Relaxed crystal structures

LuCuGe (P63mc), no spin, relaxed in r2SCAN:
{"group": "P6_3mc", "cell": {"a": 4.198, "c": 6.933}, "sites": [["Lu", "2a", 0, 0, 0.25], ["Cu", "2b", "1/3", "2/3", 0.0471], ["Ge", "2b", "1/3", "2/3", 0.4709]]}

GdCuGa (Pnma), relaxed in r2SCAN:
{"group": "Pnma", "cell": {"a": 7.142, "b": 4.387, "c": 7.333}, "sites": [["Gd", "4c", 0.0095, 0.25, 0.7089], ["Cu", "4c", 0.304, 0.25, 0.4186], ["Ga", "4c", 0.1955, 0.25, 0.0883]]}

GdLuCu2Ge2 (P3m1), relaxed in r2SCAN:
{"group": "P3m1", "cell": {"a": 4.21, "c": 7.246}, "sites": [["Gd", "1a", 0, 0, 0.25], ["Lu", "1a", 0, 0, 0.7482], ["Cu", "1b", "1/3", "2/3", 0.0071], ["Ge", "1c", "2/3", "1/3", 0.968], ["Cu", "1c", "2/3", "1/3", 0.5475], ["Ge", "1b", "1/3", "2/3", 0.4859]]}

Gd2NiCuGe2 (Pmc21), relaxed in r2SCAN:
{"group": "Pmc2_1", "cell": {"a": 4.282, "b": 7.277, "c": 7.104}, "sites": [["Gd", "2a", 0, 0.4611, -0.0098], ["Gd", "2b", 0.5, 0.0399, 1.003], ["Ni", "2a", 0, 0.8274, 0.1905], ["Ge", "2a", 0, 0.1545, 0.2955], ["Cu", "2b", 0.5, 0.6693, 0.806], ["Ge", "2b", 0.5, 0.3367, 0.6994]]}

GdLuCu2Ge2 (Pmn21), relaxed in r2SCAN:
{"group": "Pmn2_1", "cell": {"a": 4.207, "b": 7.303, "c": 7.246}, "sites": [["Gd", "2a", 0, 0.7488, 0.25], ["Lu", "2a", 0, 0.7478, 0.7494], ["Cu", "2a", 0, 0.0842, 0.0355], ["Ge", "2a", 0, 0.0846, 0.4724], ["Cu", "2a", 0, 0.4173, 0.5232], ["Ge", "2a", 0, 0.4171, 0.9821]]}

Gd2CuAuGe2 (Pmc21), relaxed in r2SCAN:
{"group": "Pmc2_1", "cell": {"a": 4.321, "b": 7.529, "c": 7.545}, "sites": [["Gd", "2a", 0, -0.0054, 0.25], ["Gd", "2b", 0.5, 0.509, 0.2603], ["Au", "2a", 0, 0.3366, 0.0337], ["Ge", "2a", 0, 0.6789, 0.9807], ["Cu", "2b", 0.5, 0.8302, 0.0239], ["Ge", "2b", 0.5, 0.1516, 0.9774]]}

Gd2CuAuGe2 (Pmn21), relaxed in r2SCAN:
{"group": "Pmn2_1", "cell": {"a": 4.31, "b": 7.48, "c": 7.654}, "sites": [["Gd", "2a", 0, 0.7467, 0.2567], ["Gd", "2a", 0, 0.7463, 0.75], ["Au", "2a", 0, 0.0841, 0.0189], ["Ge", "2a", 0, 0.0994, 0.4819], ["Cu", "2a", 0, 0.4193, 0.5212], ["Ge", "2a", 0, 0.429, 0.9853]]}

Gd2CuAgGe2 (Pmn21), relaxed in r2SCAN:
{"group": "Pmn2_1", "cell": {"a": 4.35, "b": 7.574, "c": 7.459}, "sites": [["Gd", "2a", 0, 0.744, 0.2567], ["Gd", "2a", 0, 0.7424, 0.7558], ["Ag", "2a", 0, 0.083, 0.0319], ["Ge", "2a", 0, 0.0963, 0.4758], ["Cu", "2a", 0, 0.4178, 0.5283], ["Ge", "2a", 0, 0.4256, 0.9824]]}

Gd2CuAuGe2 (Cm), relaxed in r2SCAN:
{"group": "Cm", "cell": {"a": 16.945, "b": 4.314, "c": 7.504, "beta": 116.2}, "sites": [["Gd", "2a", 0.125, 0, 0.125], ["Gd", "2a", 0.6287, 0, 0.6203], ["Gd", "2a", 0.3786, 0, 0.3705], ["Gd", "2a", 0.8753, 0, 0.881], ["Au", "2a", 0.0113, 0, 0.6732], ["Au", "2a", 0.264, 0, 0.5952], ["Cu", "2a", 0.5128, 0, 0.1786], ["Cu", "2a", 0.7591, 0, 0.0875], ["Ge", "2a", 0.9932, 0, 0.3129], ["Ge", "2a", 0.487, 0, 0.8312], ["Ge", "2a", 0.2424, 0, 0.919], ["Ge", "2a", 0.7384, 0, 0.3865]]}

Gd2Cu2In (P4/mbm), relaxed in r2SCAN:
{"group": "P4/mbm", "cell": {"a": 7.479, "c": 3.861}, "sites": [["Gd", "4h", 0.1734, 0.6734, 0.5], ["Cu", "4g", 0.3808, 0.8808, 0], ["In", "2a", 0, 0, 0]]}
